Relaxed point defects in ScRuP (Pnma)

Each is one defect in a periodic cell, named by the atoms that it adds and removes. Nearby atoms may have rearranged, and its site needn't be the most stable one. Unless it was free, the lattice is the bulk crystal's, which may come from another functional.

One interstitial H atom (HP16Ru16Sc16), relaxed in r2SCAN with the lattice free:
49
Lattice="6.3647 0 7.2738 6.3627 0 -7.272 -6.3637 7.8227 -0.0009" pbc="T T T"
P 4.567 2.937 -6.406
Sc 6.492 0.982 -5.976
Sc 3.309 4.888 -4.998
P 1.368 6.849 -4.566
Ru 5.392 2.943 -4.116
Ru -0.981 6.849 -4.117
Ru 7.345 0.982 -3.217
Ru 0.982 4.894 -3.218
P 4.981 0.986 -2.787
P -1.383 4.891 -2.787
P 5.011 4.856 -2.727
Sc 3.051 2.943 -2.344
Sc -3.297 6.849 -2.334
Sc 3.035 6.849 -2.311
Sc -0.107 6.849 -1.379
Sc 6.247 2.913 -1.346
Sc -0.117 2.963 -1.347
P 1.802 0.986 -0.922
P 8.161 0.984 -0.911
P 1.798 4.892 -0.912
Ru 4.158 0.995 -0.487
Ru 10.522 0.984 -0.473
Ru -2.206 4.881 -0.488
Ru 4.158 4.892 -0.473
Ru 2.211 2.938 0.42
Ru 8.575 2.938 0.421
Ru -4.161 6.849 0.403
Ru 2.204 6.849 0.43
P -1.786 6.849 0.764
P 4.568 2.939 0.866
P 4.568 6.849 0.86
Sc 6.492 0.966 1.3
Sc 0.128 4.91 1.299
Sc 6.493 4.894 1.296
Sc 3.31 0.989 2.275
Sc 9.675 0.982 2.281
Sc 3.311 4.894 2.28
P 1.385 2.939 2.712
P 7.748 2.937 2.713
P 1.401 6.849 2.733
H -2.673 6.849 3.07
Ru 5.393 2.933 3.157
Ru -1.023 6.849 3.152
Ru 7.337 0.983 4.062
Ru 0.973 4.893 4.061
P 5.012 1.021 4.546
Sc 3.052 2.933 4.928
Sc -0.128 6.849 5.909
P 1.803 4.89 6.351
